Relaxed surfaces of PMgRu2 (Fm-3m)

Miller indices refer to the conventional cell with roughly a = 6.0 Å. A slab's termination, or an adsorbate's site, needn't be the most stable one. Unless it was free, the lattice is the bulk crystal's, which may come from another functional.

A (110) slab (5 Mg, 5 P and 10 Ru atoms), relaxed in r2SCAN:
20
Lattice="4.1675 0 0 0 5.8937 0 0 0 22.7549" pbc="T T F"
Mg 0 2.947 6.526
Ru 2.084 1.421 7.319
Ru 2.084 4.473 7.319
P 0 0 7.379
Ru 0 1.537 9.244
P 2.084 2.947 9.201
Ru 0 4.356 9.244
Mg 2.084 0 9.38
P 0 0 11.377
Ru 2.084 1.49 11.377
Mg 0 2.947 11.377
Ru 2.084 4.404 11.377
Mg 2.084 0 13.375
Ru 0 1.537 13.511
Ru 0 4.356 13.511
P 2.084 2.947 13.554
P 0 0 15.376
Ru 2.084 1.421 15.436
Ru 2.084 4.473 15.436
Mg 0 2.947 16.229

A (110) slab with H2O added as an adsorbate (2 H, 10 Mg, 1 O, 10 P and 20 Ru atoms), relaxed in r2SCAN with the first 24 atoms held:
43
Lattice="4.1675 5.8937 0 -4.1675 5.8937 0 0 0 22.7549" pbc="T T F"
Mg 0 2.947 5.276
Mg 0 8.841 5.276
P 0 0 6.129
Ru -2.084 4.473 6.069
Ru 2.084 4.473 6.069
P 0 5.894 6.129
Ru -2.084 7.315 6.069
Ru 2.084 7.315 6.069
Ru 0 1.537 7.994
P -2.084 2.947 7.951
P 2.084 2.947 7.951
Ru 0 4.356 7.994
Ru 0 7.431 7.994
Ru 0 10.25 7.994
Mg -2.084 5.894 8.13
Mg 2.084 5.894 8.13
P 0 0 10.127
Mg 0 2.947 10.127
Ru -2.084 4.404 10.127
Ru 2.084 4.404 10.127
P 0 5.894 10.127
Ru -2.084 7.384 10.127
Ru 2.084 7.384 10.127
Mg 0 8.841 10.127
Ru 0 4.598 12.034
P -2.033 8.883 12.066
P 2.033 8.883 12.066
Mg -2.145 5.978 12.217
Mg 2.145 5.978 12.217
Ru 0 7.537 12.377
Ru 0 10.357 12.369
Ru 0 1.859 12.562
Ru -1.683 3.977 14.058
Ru 1.683 3.977 14.058
P 0 5.692 14.137
P 0 0.007 14.232
Ru -2.028 6.875 14.492
Ru 2.028 6.875 14.492
Mg 0 8.845 14.834
Mg 0 2.438 15.525
O 0 1.536 17.426
H -3.4 6.838 17.355
H 3.4 6.838 17.355

A (110) slab (10 Mg, 10 P and 20 Ru atoms), relaxed in r2SCAN with the first 24 atoms held:
40
Lattice="4.1675 5.8937 0 -4.1675 5.8937 0 0 0 22.7549" pbc="T T F"
Mg 0 2.947 5.276
Mg 0 8.841 5.276
P 0 0 6.129
Ru -2.084 4.473 6.069
Ru 2.084 4.473 6.069
P 0 5.894 6.129
Ru -2.084 7.315 6.069
Ru 2.084 7.315 6.069
Ru 0 1.537 7.994
P -2.084 2.947 7.951
P 2.084 2.947 7.951
Ru 0 4.356 7.994
Ru 0 7.431 7.994
Ru 0 10.25 7.994
Mg -2.084 5.894 8.13
Mg 2.084 5.894 8.13
P 0 0 10.127
Mg 0 2.947 10.127
Ru -2.084 4.404 10.127
Ru 2.084 4.404 10.127
P 0 5.894 10.127
Ru -2.084 7.384 10.127
Ru 2.084 7.384 10.127
Mg 0 8.841 10.127
Ru 0 4.599 12.034
P -2.038 8.887 12.06
P 2.038 8.887 12.06
Mg -2.144 5.982 12.22
Mg 2.144 5.982 12.22
Ru 0 7.538 12.39
Ru 0 10.358 12.356
Ru 0 1.853 12.553
Ru -1.692 3.977 14.054
Ru 1.692 3.977 14.054
P 0 5.691 14.134
P 0 11.771 14.231
Ru -2.034 6.871 14.506
Ru 2.034 6.871 14.506
Mg 0 8.845 14.852
Mg 0 2.407 15.433

A (110) slab with NH3 added as an adsorbate (3 H, 10 Mg, 1 N, 10 P and 20 Ru atoms), relaxed in r2SCAN with the first 24 atoms held:
44
Lattice="4.1675 5.8937 0 -4.1675 5.8937 0 0 0 22.7549" pbc="T T F"
Mg 0 2.947 5.276
Mg 0 8.841 5.276
P 0 0 6.129
Ru -2.084 4.473 6.069
Ru 2.084 4.473 6.069
P 0 5.894 6.129
Ru -2.084 7.315 6.069
Ru 2.084 7.315 6.069
Ru 0 1.537 7.994
P -2.084 2.947 7.951
P 2.084 2.947 7.951
Ru 0 4.356 7.994
Ru 0 7.431 7.994
Ru 0 10.25 7.994
Mg -2.084 5.894 8.13
Mg 2.084 5.894 8.13
P 0 0 10.127
Mg 0 2.947 10.127
Ru -2.084 4.404 10.127
Ru 2.084 4.404 10.127
P 0 5.894 10.127
Ru -2.084 7.384 10.127
Ru 2.084 7.384 10.127
Mg 0 8.841 10.127
Ru 0 7.19 12.033
P -2.034 2.904 12.063
P 2.034 2.904 12.063
Mg -2.144 5.808 12.218
Mg 2.143 5.808 12.218
Ru 0 1.426 12.366
Ru 0 4.249 12.375
Ru 0 9.932 12.562
P 0 6.102 14.139
Ru -1.683 7.815 14.055
Ru 1.683 7.814 14.055
P -0.001 11.78 14.24
Ru -2.023 4.915 14.496
Ru 2.022 4.912 14.494
Mg -0.001 2.94 14.828
Mg 0.002 9.364 15.519
N -0.03 10.01 17.589
H 3.308 4.7 17.658
H 0.777 10.621 17.687
H -0.032 9.358 18.366

A (110) slab with NH3 added as an adsorbate (3 H, 10 Mg, 1 N, 10 P and 20 Ru atoms), relaxed in r2SCAN with the first 24 atoms held:
44
Lattice="4.1675 5.8937 0 -4.1675 5.8937 0 0 0 22.7549" pbc="T T F"
Mg 0 2.947 5.276
Mg 0 8.841 5.276
P 0 0 6.129
Ru -2.084 4.473 6.069
Ru 2.084 4.473 6.069
P 0 5.894 6.129
Ru -2.084 7.315 6.069
Ru 2.084 7.315 6.069
Ru 0 1.537 7.994
P -2.084 2.947 7.951
P 2.084 2.947 7.951
Ru 0 4.356 7.994
Ru 0 7.431 7.994
Ru 0 10.25 7.994
Mg -2.084 5.894 8.13
Mg 2.084 5.894 8.13
P 0 0 10.127
Mg 0 2.947 10.127
Ru -2.084 4.404 10.127
Ru 2.084 4.404 10.127
P 0 5.894 10.127
Ru -2.084 7.384 10.127
Ru 2.084 7.384 10.127
Mg 0 8.841 10.127
P 2.032 2.993 12.046
Ru 0.007 10.499 12.025
P -2.032 3.015 12.077
Mg -2.011 5.996 12.217
Ru 0.003 4.469 12.349
Mg 2.03 5.98 12.263
Ru -0.014 1.634 12.382
Ru 0.06 7.748 12.558
Ru 2.487 3.963 14.027
Ru -2.487 4.031 14.077
P 0 11.625 14.082
P -0.06 5.915 14.213
Ru -2.159 6.912 14.496
Ru 2.104 6.878 14.642
Mg -0.014 2.981 14.808
Mg -0.035 8.338 15.417
N 2.451 6.181 16.706
H 3.416 5.868 16.781
H 1.855 5.38 16.891
H 2.29 6.883 17.418
